Relaxed surfaces of CaYBO4 (Pnma)

Miller indices refer to the conventional cell with roughly a = 10.5 Å, b = 3.6 Å, c = 9.7 Å. A slab's termination, or an adsorbate's site, needn't be the most stable one. Unless it was free, the lattice is the bulk crystal's, which may come from another functional.

A (210) slab (16 B, 16 Ca, 64 O and 16 Y atoms), relaxed in r2SCAN:
112
Lattice="9.6008 0 0 0 12.6622 0 0 0 25.9425" pbc="T T F"
O 0.975 1.765 7.807
O 3.826 8.096 7.807
O 2.349 4.725 7.9
O 2.451 11.056 7.9
O 9.548 4.848 8.069
O 4.853 11.179 8.069
O 6.443 2.398 8.246
B 1.192 5.381 8.249
O 7.958 8.729 8.246
B 3.609 11.713 8.249
Ca 2.966 2.57 8.333
Ca 1.835 8.901 8.333
Y 8.783 2.749 8.528
Y 5.619 9.08 8.528
Y 3.929 6.138 8.652
Y 0.872 12.469 8.652
Ca 6.277 0.134 8.904
O 3.486 0.306 8.885
Ca 8.124 6.465 8.904
O 1.315 6.637 8.885
B 6.139 3.507 9.014
B 8.262 9.838 9.014
O 8.458 0.63 9.21
O 5.943 6.961 9.21
O 4.823 3.883 9.26
O 9.578 10.214 9.26
O 7.217 4.212 9.535
O 7.184 10.543 9.535
O 2.379 2.695 10.627
O 2.422 9.026 10.627
O 9.574 2.843 10.731
O 4.827 9.174 10.731
O 3.697 6.138 10.791
O 1.103 12.469 10.791
B 1.227 3.339 11.05
B 3.573 9.67 11.05
O 6.213 0.341 11.211
O 8.189 6.672 11.211
Ca 3.193 0.478 11.253
Ca 1.607 6.809 11.253
Y 8.717 0.684 11.401
Y 5.684 7.015 11.401
Y 3.991 4.087 11.547
Y 0.809 10.418 11.547
Ca 8 4.344 11.754
O 1.341 4.491 11.807
Ca 6.401 10.675 11.754
O 3.46 10.822 11.807
B 6.061 1.49 11.98
B 8.34 7.821 11.98
O 5.912 5 12.222
O 8.489 11.331 12.222
O 4.795 1.939 12.273
O 0.006 8.27 12.273
O 7.208 2.131 12.41
O 7.193 8.462 12.41
O 2.408 0.67 13.532
O 2.393 7.001 13.532
O 9.595 0.862 13.67
O 3.688 4.132 13.72
O 4.806 7.193 13.67
O 1.112 10.463 13.72
B 1.261 1.311 13.962
B 3.54 7.642 13.962
O 8.26 4.641 14.135
O 6.141 10.972 14.135
Ca 1.6 4.788 14.189
Ca 3.2 11.119 14.189
Y 5.61 5.046 14.395
Y 8.792 11.377 14.395
Y 3.917 2.117 14.542
Y 0.884 8.448 14.542
Ca 7.994 2.323 14.689
O 1.412 2.46 14.731
Ca 6.407 8.654 14.689
O 3.388 8.791 14.731
B 8.374 5.793 14.892
B 6.028 12.124 14.892
O 5.904 2.994 15.151
O 0.026 6.29 15.211
O 8.497 9.326 15.151
O 4.774 12.621 15.211
O 7.179 0.107 15.316
O 7.222 6.438 15.316
O 2.384 4.92 16.407
O 2.417 11.251 16.407
O 3.658 2.172 16.733
O 4.777 5.249 16.682
O 1.142 8.503 16.733
O 0.023 11.58 16.682
B 3.462 5.626 16.928
B 1.339 11.957 16.928
Ca 1.477 2.667 17.038
Ca 3.323 8.998 17.038
O 8.286 2.495 17.058
O 6.115 8.826 17.058
Y 5.672 2.994 17.291
Y 8.729 9.325 17.291
Y 3.982 0.053 17.414
Y 0.818 6.384 17.414
Ca 7.766 0.231 17.609
Ca 6.635 6.562 17.609
O 1.642 0.403 17.696
B 8.409 3.751 17.694
O 3.158 6.734 17.696
B 5.992 10.082 17.694
O 0.053 4.284 17.873
O 4.748 10.615 17.873
O 7.252 4.407 18.042
O 7.15 10.739 18.042
O 5.775 1.036 18.135
O 8.626 7.367 18.135

A (110) slab (16 B, 16 Ca, 64 O and 16 Y atoms), relaxed in r2SCAN:
112
Lattice="9.6008 0 0 0 11.0403 0 0 0 29.0222" pbc="T T F"
O 2.397 6.213 7.701
O 9.597 6.487 8.029
B 1.282 6.988 8.004
Y 3.894 7.798 8.336
Ca 7.949 8.053 8.45
O 1.547 8.302 8.366
O 5.834 8.731 8.421
O 0.955 3.446 8.561
O 6.398 4.17 8.838
Ca 2.952 4.349 8.854
Y 8.796 4.579 9.023
B 6.103 5.441 9.269
O 4.792 5.897 9.388
O 2.44 0.23 9.588
O 7.191 6.247 9.593
O 4.824 0.476 9.796
B 3.565 0.988 9.785
Y 0.895 1.818 9.949
O 3.394 2.368 10.037
Ca 6.287 2.2 10.099
O 8.459 2.746 10.253
O 3.704 8.448 10.308
O 8.163 9.131 10.423
Ca 1.625 9.295 10.481
Y 5.663 9.553 10.518
O 2.372 5.162 11.016
B 8.331 10.419 10.956
O 9.567 5.303 11.093
O 0 10.909 11.138
O 7.197 0.093 11.254
B 1.216 5.881 11.28
Y 4.001 6.713 11.619
Ca 8.002 7.03 11.72
O 1.309 7.179 11.741
O 5.916 7.796 11.921
O 1.099 2.419 12.002
O 6.225 3.005 12.255
Ca 3.175 3.172 12.268
Y 8.728 3.407 12.358
B 6.068 4.321 12.679
O 2.395 10.046 12.746
O 4.799 4.828 12.828
O 7.206 5.067 12.92
O 4.801 10.274 12.855
B 3.538 10.796 12.99
Y 0.854 0.63 13.285
Ca 6.416 0.889 13.388
O 3.369 1.079 13.408
O 8.499 1.664 13.648
O 3.699 7.32 13.678
O 8.186 7.943 13.898
Ca 1.618 8.095 13.917
Y 5.648 8.386 14.009
O 2.396 3.969 14.402
B 8.346 9.245 14.358
O 9.59 4.197 14.488
O 0.011 9.759 14.534
O 7.204 9.987 14.62
B 1.255 4.711 14.665
Y 3.953 5.57 15.013
Ca 7.983 5.861 15.105
O 1.414 6.013 15.124
O 5.902 6.635 15.344
O 1.102 1.252 15.374
O 6.232 1.837 15.614
Ca 3.184 2.026 15.635
Y 8.747 2.286 15.737
B 6.063 3.159 16.032
O 2.395 8.889 16.103
O 4.8 3.682 16.168
O 4.802 9.128 16.194
O 7.205 3.91 16.276
B 3.533 9.635 16.343
Y 0.872 10.548 16.664
Ca 6.426 10.784 16.755
O 3.375 10.951 16.768
O 8.502 0.496 17.021
O 3.685 6.159 17.101
O 8.292 6.777 17.281
Ca 1.598 6.926 17.302
Y 5.6 7.243 17.404
B 8.384 8.075 17.742
O 2.404 2.822 17.768
O 0 3.047 17.884
O 0.034 8.652 17.929
O 7.228 8.794 18.006
B 1.27 3.537 18.066
Y 3.938 4.403 18.504
Ca 7.976 4.66 18.541
O 1.437 4.825 18.599
O 5.897 5.508 18.714
O 1.142 0.169 18.769
Ca 3.314 0.715 18.923
O 6.207 0.548 18.985
Y 8.705 1.097 19.073
B 6.035 1.928 19.237
O 4.776 2.44 19.226
O 7.161 2.686 19.435
O 2.41 7.709 19.429
O 4.809 8.058 19.634
B 3.498 8.515 19.753
Y 0.804 9.377 19.999
Ca 6.649 9.607 20.169
O 3.203 9.786 20.184
O 8.646 10.51 20.461
O 3.767 5.224 20.601
Ca 1.652 5.903 20.572
O 8.054 5.654 20.656
Y 5.706 6.158 20.687
B 8.319 6.968 21.019
O 0.003 7.469 20.993
O 7.204 7.742 21.321
